Relaxed point defects in BeSiN2 (Pna21)

Each is one defect in a periodic cell, named by the atoms that it adds and removes. Nearby atoms may have rearranged, and its site needn't be the most stable one. Unless it was free, the lattice is the bulk crystal's, which may come from another functional.

One interstitial Ne atom (Be32N64NeSi32, charge +2), loosely relaxed in r2SCAN:
129
Lattice="0 5.7415 -9.3459 0 -5.7415 -9.3459 -9.941 5.7415 0" pbc="T T T"
Be -7.87 3.588 -16.361
Be -0.389 -0.726 -16.343
Si -2.855 0.715 -16.295
Si -5.391 2.166 -16.312
N -2.031 2.139 -15.775
N -4.557 3.573 -15.772
N -7.055 5.04 -15.797
N -9.502 6.478 -15.804
Si -7.055 5 -14.061
Si -2.05 -0.749 -13.989
Be -4.5 0.753 -13.97
Be -7.059 2.129 -14.033
Be -2.048 2.139 -14.016
Si -9.528 3.563 -14.024
Si -4.536 3.56 -14.035
Be -9.538 6.448 -14.047
N -0.411 -0.754 -13.454
N -5.373 2.129 -13.475
N -7.885 3.576 -13.495
N -2.894 3.581 -13.479
N -5.41 4.965 -13.509
N -7.863 6.442 -13.492
N -2.866 0.678 -13.417
N -0.397 2.152 -13.426
Be -7.915 3.543 -11.753
Be -2.86 3.531 -11.75
Be -5.471 4.866 -11.838
Si -7.938 6.456 -11.768
Si -0.441 -3.619 -11.67
Be -5.385 -0.755 -11.656
Be -0.416 -0.744 -11.688
Si -2.895 0.685 -11.67
Si -5.405 2.068 -11.742
Si -0.43 2.141 -11.678
Be -2.882 -2.192 -11.643
Si -7.894 0.712 -11.65
N -4.541 3.47 -11.266
N -7.153 5.004 -11.271
N -2.088 -0.731 -11.079
N -4.549 0.684 -11.135
N -7.025 2.125 -11.136
N -2.065 2.111 -11.113
N -9.561 3.544 -11.101
N -2.088 4.985 -11.064
N -4.669 6.243 -11.052
N -9.535 6.462 -11.128
N -7.082 7.827 -11.088
N -9.553 9.298 -11.081
N -5.126 5.418 -9.725
Si -4.416 3.59 -9.579
Si -7.059 5.123 -9.58
Be -4.534 0.741 -9.355
Be -7.002 2.194 -9.373
Si -9.471 3.609 -9.356
Be -9.527 6.463 -9.35
Be -2.017 -3.566 -9.318
Si -4.522 -2.112 -9.315
Si -7.02 -0.706 -9.339
Si -2.034 -0.714 -9.335
Be -9.505 0.729 -9.334
Be -2.047 2.137 -9.341
Si -2.018 5.032 -9.315
Be -7.046 7.909 -9.316
Si -9.504 9.328 -9.335
Be -4.382 6.68 -9.09
N -0.34 -3.547 -8.751
N -2.881 -2.126 -8.77
N -5.374 -0.7 -8.788
N -0.389 -0.727 -8.783
N -7.815 0.733 -8.771
N -2.864 0.707 -8.758
N -0.38 2.167 -8.753
N -5.318 2.309 -8.79
N -2.906 3.64 -8.777
N -7.781 3.694 -8.84
N -0.392 5.008 -8.766
N -7.782 6.442 -8.755
N -7.861 9.356 -8.782
N -2.798 6.474 -8.702
N -5.339 7.961 -8.716
Ne -5.604 4.66 -7.898
Si -0.393 -3.581 -7.006
Be -2.875 -2.152 -6.999
Be -5.375 -0.71 -7.012
Be -0.392 -0.718 -7.004
Si -7.859 0.73 -7.022
Si -2.895 0.717 -7.007
Si -0.413 2.144 -7.003
Si -5.355 2.18 -7.007
Be -7.844 3.615 -6.989
Be -2.893 3.582 -6.963
Si -7.861 6.441 -6.987
N -4.542 0.741 -6.462
N -7.003 2.153 -6.463
N -2.079 -0.698 -6.417
N -2.053 2.127 -6.432
N -9.519 3.574 -6.414
N -2.077 5.021 -6.391
N -9.505 6.471 -6.448
N -4.516 6.486 -6.413
N -7.03 7.868 -6.448
N -9.544 9.303 -6.423
N -4.525 3.522 -6.276
N -7.098 5.048 -6.289
Be -5.355 5.043 -6.114
Si -2.058 -0.738 -4.675
Be -4.568 0.67 -4.681
Be -7.049 2.132 -4.682
Si -9.525 3.568 -4.662
Be -9.537 6.449 -4.666
Be -2.062 2.124 -4.65
Si -4.502 3.473 -4.555
Si -7.111 4.998 -4.57
N -5.391 4.959 -4.169
N -0.424 -0.752 -4.101
N -0.406 2.145 -4.073
N -7.893 3.56 -4.058
N -2.91 0.661 -4.043
N -5.355 2.082 -3.991
N -2.876 3.573 -4.041
N -7.871 6.439 -4.041
Be -0.396 -0.742 -2.329
Si -2.888 0.628 -2.304
Si -5.468 2.099 -2.26
Be -7.896 3.568 -2.303
N -9.529 6.458 -1.752
N -2.096 2.073 -1.741
N -4.587 3.496 -1.721
N -7.057 5.024 -1.748

One interstitial Ne atom (Be32N64NeSi32, charge +1, atomic moments summing to 0.7 μB), loosely relaxed in r2SCAN:
129
Lattice="0 5.7415 -9.3459 0 -5.7415 -9.3459 -9.941 5.7415 0" pbc="T T T"
Be -0.397 -0.724 -16.356
Si -2.893 0.698 -16.353
Si -5.39 2.144 -16.36
Be -7.859 3.591 -16.361
N -2.056 2.119 -15.797
N -4.563 3.555 -15.781
N -7.046 5.04 -15.781
N -9.504 6.476 -15.802
Si -2.043 -0.728 -14.007
Be -4.501 0.77 -13.976
Be -7.042 2.148 -14.027
Be -2.057 2.144 -14.028
Si -9.508 3.583 -14.027
Si -4.532 3.58 -14.036
Si -7.026 5.02 -14.036
Be -9.523 6.457 -14.038
N -0.404 -0.739 -13.46
N -5.361 2.156 -13.456
N -7.867 3.599 -13.479
N -2.889 3.597 -13.481
N -5.382 4.992 -13.481
N -7.848 6.451 -13.469
N -2.863 0.693 -13.422
N -0.395 2.158 -13.428
Si -0.414 -3.592 -11.681
Be -2.862 -2.159 -11.656
Be -5.368 -0.721 -11.655
Be -0.4 -0.723 -11.689
Si -2.888 0.709 -11.674
Si -5.388 2.122 -11.72
Si -0.418 2.15 -11.679
Be -7.877 3.578 -11.727
Be -2.859 3.575 -11.731
Be -5.369 5.011 -11.733
Si -7.893 6.478 -11.736
Si -7.88 0.735 -11.636
N -4.526 3.522 -11.199
N -7.099 5.038 -11.207
N -4.518 6.487 -11.167
N -2.073 -0.703 -11.086
N -4.54 0.718 -11.135
N -7.01 2.147 -11.114
N -2.053 2.13 -11.118
N -9.54 3.567 -11.104
N -2.081 5.034 -11.102
N -9.51 6.478 -11.125
N -7.03 7.859 -11.108
N -9.543 9.309 -11.085
Si -4.458 3.525 -9.484
Si -7.096 5.045 -9.497
Si -9.512 3.586 -9.357
Si -2.043 5.027 -9.354
N -5.32 5.083 -9.351
Be -4.483 6.534 -9.402
Be -2.051 -3.592 -9.344
Si -4.53 -2.146 -9.343
Si -7.019 -0.719 -9.339
Si -2.045 -0.719 -9.341
Be -9.522 0.72 -9.337
Be -4.539 0.713 -9.346
Be -2.046 2.141 -9.343
Be -7.019 2.159 -9.346
Be -9.521 6.458 -9.346
Be -7.031 7.887 -9.34
Si -9.507 9.33 -9.34
N -0.379 -3.569 -8.755
N -2.891 -2.138 -8.788
N -5.377 -0.735 -8.787
N -0.405 -0.737 -8.785
N -7.83 0.708 -8.761
N -2.863 0.699 -8.76
N -5.313 2.186 -8.762
N -0.375 2.165 -8.758
N -7.868 3.632 -8.813
N -2.895 3.613 -8.786
N -0.412 5.004 -8.779
N -2.864 6.441 -8.755
N -5.341 7.908 -8.764
N -7.863 9.345 -8.786
N -7.808 6.424 -8.744
Ne -5.938 4.199 -7.712
Si -0.416 -3.597 -7.01
Be -2.884 -2.163 -7.016
Be -5.368 -0.733 -7.016
Be -0.4 -0.721 -7.01
Si -7.86 0.723 -7.012
Si -2.881 0.706 -7.011
Si -5.339 2.121 -6.976
Si -0.411 2.151 -7.011
Be -7.91 3.597 -6.957
Be -2.881 3.578 -6.981
Si -7.875 6.455 -6.98
N -7.004 2.145 -6.453
N -7.025 7.874 -6.452
N -2.07 -0.713 -6.431
N -4.522 0.702 -6.445
N -2.045 2.125 -6.446
N -9.548 3.561 -6.406
N -2.079 5.029 -6.411
N -9.517 6.48 -6.446
N -4.535 6.473 -6.424
N -9.537 9.311 -6.427
N -4.484 3.498 -6.287
N -7.152 5.076 -6.251
Be -5.356 5.058 -6.131
Si -2.044 -0.727 -4.686
Be -4.54 0.691 -4.669
Be -7.037 2.149 -4.678
Be -2.041 2.14 -4.674
Si -9.524 3.575 -4.656
Be -9.527 6.464 -4.665
Si -4.485 3.502 -4.579
Si -7.112 5.022 -4.552
N -5.384 4.985 -4.186
N -0.41 -0.74 -4.107
N -2.858 0.692 -4.099
N -5.369 2.135 -4.058
N -0.381 2.166 -4.083
N -7.893 3.576 -4.055
N -2.859 3.595 -4.054
N -7.861 6.468 -4.022
Si -2.878 0.715 -2.356
Be -0.399 -0.722 -2.333
Si -5.396 2.144 -2.323
Be -7.877 3.573 -2.304
N -2.048 2.125 -1.766
N -4.573 3.569 -1.752
N -9.517 6.478 -1.752
N -7.047 5.042 -1.748

One interstitial Ne atom (Be80N160NeSi80), relaxed in r2SCAN:
321
Lattice="-4.9705 0 -14.0189 4.9705 11.4831 -9.3459 4.9705 -11.4831 -9.3459" pbc="T T T"
Be 4.551 -0.722 -30.368
N 5.373 0.737 -29.786
Be 2.896 -3.589 -28.037
Si 2.907 -0.719 -28.034
Be 5.375 0.719 -28.024
Be 2.898 2.151 -28.036
Si 2.909 5.024 -28.036
N 4.546 -0.739 -27.469
N 4.576 2.172 -27.443
Si 2.059 -5.016 -25.703
Si 4.545 -3.585 -25.7
Be 2.071 -2.149 -25.702
Be 4.555 -0.719 -25.699
Si 2.061 0.717 -25.7
Si 4.545 2.153 -25.697
Be 2.072 3.588 -25.702
Si 2.059 6.453 -25.7
N 2.875 -6.43 -25.116
N 2.905 -3.602 -25.139
N 5.361 -2.168 -25.111
N 2.875 -0.7 -25.112
N 5.389 0.736 -25.138
N 2.904 2.133 -25.138
N 2.876 5.036 -25.113
Be 0.394 -10.777 -23.351
Si 0.404 -7.884 -23.365
Si 2.91 -6.438 -23.369
Be 0.41 -5.018 -23.366
Be 2.897 -3.584 -23.366
Si 0.422 -2.152 -23.365
Si 5.392 -2.149 -23.364
Si 2.907 -0.718 -23.365
Be 0.411 0.718 -23.367
Be 5.383 0.718 -23.365
Be 2.897 2.148 -23.367
Si 0.421 3.585 -23.365
Si 5.392 3.584 -23.364
Si 2.907 5.013 -23.365
Be 0.407 6.452 -23.365
Si 0.388 9.305 -23.363
N 2.045 -7.845 -22.791
N 2.089 -5.031 -22.775
N 4.576 -3.565 -22.776
N 2.063 -2.134 -22.806
N 4.549 -0.734 -22.805
N 2.092 0.7 -22.78
N 7.063 0.7 -22.775
N 4.579 2.166 -22.779
N 2.063 3.599 -22.807
N 4.547 4.995 -22.802
N 2.086 6.424 -22.773
Si -0.426 -9.33 -21.019
Be 2.066 -7.888 -21.013
Be -0.415 -6.458 -21.026
Si 2.06 -5.021 -21.026
Si -0.424 -3.589 -21.03
Si 4.545 -3.588 -21.028
Be 2.072 -2.153 -21.035
Be 7.039 -2.154 -21.029
Be -0.412 -0.72 -21.031
Be 4.559 -0.72 -21.033
Si 2.064 0.717 -21.033
Si 7.03 0.718 -21.027
Si -0.424 2.152 -21.032
Si 4.548 2.152 -21.031
Be 2.074 3.588 -21.037
Be -0.415 5.024 -21.037
Be 4.557 5.018 -21.029
Si 2.061 6.452 -21.026
Si -0.433 7.887 -21.023
Be 2.057 9.311 -21.005
N 0.42 -5.004 -20.465
N 5.388 -5.003 -20.465
N 2.905 -3.606 -20.466
N 2.88 -0.705 -20.451
N 0.423 0.735 -20.473
N 5.389 0.735 -20.467
N 2.908 2.135 -20.475
N 0.394 3.576 -20.456
N 0.42 6.475 -20.466
N 2.905 7.867 -20.459
N 0.387 -7.91 -20.434
N 2.875 -6.439 -20.435
N 0.393 -2.172 -20.444
N 5.36 -2.171 -20.44
N 7.839 -0.703 -20.438
N 5.362 3.57 -20.442
N 2.877 5.036 -20.44
N 0.381 9.306 -20.432
Be 2.894 -9.333 -18.686
Si 0.421 -7.895 -18.685
Si 2.906 -6.459 -18.686
Be 0.411 -5.022 -18.691
Be 5.377 -5.024 -18.691
Be -2.074 -3.593 -18.694
Be 2.896 -3.591 -18.692
Si 0.424 -2.157 -18.697
Si 5.391 -2.157 -18.692
Si -2.066 -0.727 -18.697
Si 2.918 -0.723 -18.706
Si 7.868 -0.724 -18.691
Be 0.426 0.721 -18.702
Be 5.385 0.719 -18.694
Be -2.081 2.159 -18.701
Be 2.91 2.157 -18.707
Be 7.866 2.152 -18.691
Si 0.429 3.601 -18.713
Si 5.397 3.591 -18.695
Si -2.065 5.032 -18.699
Si 2.911 5.025 -18.692
Be 0.412 6.463 -18.692
Be 2.897 7.889 -18.688
Si 0.418 9.329 -18.685
N 2.09 -10.785 -18.096
N 2.062 -7.875 -18.126
N -0.422 -6.477 -18.128
N 4.544 -6.473 -18.118
N 2.09 -5.04 -18.102
N -0.393 -3.571 -18.102
N 4.575 -3.572 -18.103
N 2.064 -2.132 -18.135
N 7.028 -2.141 -18.129
N 9.503 -0.754 -18.125
N -0.421 -0.74 -18.14
N 4.554 -0.739 -18.135
N 2.12 0.703 -18.137
N 7.064 0.699 -18.102
N -0.387 2.182 -18.143
N 4.587 2.174 -18.107
N 2.066 3.607 -18.137
N 7.035 3.61 -18.13
N -0.423 5.008 -18.137
N 4.55 5.004 -18.13
N 2.092 6.44 -18.102
N -0.396 7.91 -18.102
N 2.06 9.343 -18.123
Be 2.07 -7.893 -16.353
Be -0.415 -6.463 -16.355
Be 4.551 -6.458 -16.351
Si 2.058 -5.023 -16.354
Si 7.027 -5.024 -16.357
Si -0.428 -3.592 -16.353
Si 4.545 -3.59 -16.354
Be -2.919 -2.165 -16.366
Be 7.041 -2.154 -16.355
Be 2.075 -2.149 -16.358
Be -0.395 -0.74 -16.387
Be 4.567 -0.721 -16.36
Si -2.938 0.716 -16.38
Si 2.115 0.729 -16.394
Si 7.035 0.717 -16.353
Si -0.409 2.194 -16.408
Si 4.565 2.16 -16.358
Be -2.915 3.611 -16.388
Be 2.082 3.597 -16.359
Be 7.047 3.594 -16.355
Be -0.414 5.034 -16.36
Be 4.563 5.025 -16.357
Si 2.062 6.462 -16.354
Si 4.545 7.893 -16.351
Be 2.07 9.33 -16.352
Si 2.059 -10.766 -16.35
N 0.502 0.77 -15.869
N -2.105 2.203 -15.883
N 2.903 -9.349 -15.791
N 0.391 -7.913 -15.765
N 2.872 -6.441 -15.764
N 0.418 -5.009 -15.793
N 5.388 -5.006 -15.792
N -2.069 -3.617 -15.79
N 2.905 -3.608 -15.794
N 7.87 -3.609 -15.791
N 0.392 -2.176 -15.762
N 5.364 -2.173 -15.767
N -2.158 -0.757 -15.777
N 2.892 -0.7 -15.773
N 7.844 -0.703 -15.764
N 5.396 0.738 -15.795
N 2.931 2.146 -15.8
N 7.873 2.136 -15.792
N 0.398 3.592 -15.768
N 5.372 3.578 -15.766
N 2.884 5.048 -15.768
N 0.421 6.485 -15.794
N 5.393 6.479 -15.791
N 2.905 7.877 -15.791
N 2.875 10.782 -15.764
Ne -1.155 0.792 -14.641
Be 2.897 -9.332 -14.018
Si 5.386 -7.89 -14.025
Si 2.904 -6.46 -14.017
Be 0.411 -5.039 -14.019
Be 5.381 -5.022 -14.019
Be -2.077 -3.625 -14.016
Be 2.899 -3.594 -14.02
Si 0.421 -2.182 -14.006
Si 5.397 -2.157 -14.019
Si -2.124 -0.814 -13.975
Si 2.92 -0.729 -14.025
Be 0.547 0.744 -13.968
Be 5.386 0.72 -14.02
Be -2.148 2.242 -13.966
Be 2.917 2.165 -14.024
Si 0.438 3.625 -14.011
Si 5.401 3.593 -14.017
Si 2.919 5.034 -14.02
Be 0.413 6.475 -14.021
Be 5.387 6.462 -14.019
Be 2.895 7.895 -14.019
Si 2.907 10.764 -14.016
N 2.062 -7.877 -13.456
N 4.544 -6.475 -13.458
N 2.069 -2.14 -13.459
N 7.035 -2.136 -13.456
N 4.555 -0.74 -13.458
N 2.081 3.622 -13.458
N 7.039 3.607 -13.455
N -0.423 5.032 -13.456
N 4.556 5.01 -13.457
N 2.061 9.349 -13.456
N 4.577 -9.311 -13.431
N 2.09 -5.043 -13.429
N 7.061 -5.037 -13.432
N -0.394 -3.606 -13.427
N 4.578 -3.572 -13.43
N -2.949 -2.204 -13.43
N -0.439 -0.827 -13.395
N -2.949 0.657 -13.386
N 2.131 0.702 -13.416
N 7.063 0.7 -13.429
N 4.587 2.174 -13.43
N -0.34 2.251 -13.356
N 2.093 6.446 -13.43
N 7.065 6.441 -13.429
N 4.574 7.908 -13.431
Si 4.539 -9.325 -11.682
Be 2.07 -7.892 -11.683
Be 4.551 -6.456 -11.685
Si 2.059 -5.024 -11.681
Si -0.425 -3.6 -11.676
Si 4.545 -3.588 -11.682
Be 2.071 -2.155 -11.68
Be -0.418 -0.745 -11.667
Be 4.558 -0.721 -11.683
Si -2.927 0.707 -11.655
Si 2.069 0.718 -11.66
Si 4.549 2.154 -11.682
Be 2.072 3.596 -11.678
Be -0.414 5.028 -11.676
Be 4.556 5.021 -11.682
Si 2.057 6.457 -11.681
Si 4.537 7.885 -11.684
Be 4.548 10.759 -11.679
Si -0.414 2.171 -11.641
N 2.899 -9.347 -11.119
N 5.349 -7.904 -11.093
N 2.874 -6.441 -11.093
N 0.421 -5.014 -11.116
N 5.389 -5.003 -11.121
N 2.905 -3.609 -11.12
N 0.395 -2.188 -11.079
N 5.361 -2.171 -11.094
N -2.106 -0.714 -11.078
N 2.879 -0.705 -11.088
N 0.424 0.734 -11.113
N 5.39 0.736 -11.122
N -2.071 2.132 -11.113
N 2.908 2.138 -11.116
N 0.398 3.59 -11.062
N 5.363 3.571 -11.095
N 2.877 5.043 -11.092
N 5.388 6.473 -11.12
N 2.898 7.872 -11.12
N 5.34 9.3 -11.09
Si 2.903 -6.455 -9.345
Be 0.411 -5.023 -9.344
Be 2.896 -3.59 -9.346
Si 0.422 -2.16 -9.338
Si -2.067 -0.724 -9.335
Si 2.907 -0.722 -9.339
Be 0.411 0.715 -9.341
Be 2.896 2.153 -9.342
Si 0.423 3.596 -9.326
Si 2.907 5.022 -9.343
Be 2.885 7.884 -9.346
N 4.573 -9.308 -8.752
N 4.541 -6.469 -8.782
N 2.089 -5.039 -8.755
N -0.396 -3.576 -8.751
N 4.576 -3.57 -8.759
N 2.063 -2.137 -8.779
N -0.424 -0.741 -8.78
N 4.549 -0.737 -8.784
N 2.092 0.698 -8.757
N -0.394 2.17 -8.753
N 4.577 2.167 -8.76
N 2.065 3.608 -8.775
N 4.548 5.001 -8.787
N 2.084 6.437 -8.758
N 4.555 7.891 -8.753
Si 2.062 -5.023 -7.007
Be 2.071 -2.154 -7.008
Be -0.415 -0.721 -7.008
Si 2.061 0.717 -7.009
Si -0.427 2.151 -7.007
Be 2.072 3.591 -7.007
N 2.905 2.134 -6.453
N 2.878 -6.44 -6.419
N 2.907 -3.608 -6.448
N 0.389 -2.171 -6.421
N 2.877 -0.703 -6.425
N 0.418 0.735 -6.45
N 0.386 3.572 -6.426
N 2.878 5.045 -6.426
Si 0.418 -2.157 -4.674
Be 0.405 0.717 -4.679
N 2.057 -2.144 -4.12
N -0.423 -0.739 -4.11
N 2.086 0.693 -4.103
N 2.054 3.622 -4.135
N 0.402 0.738 -1.775
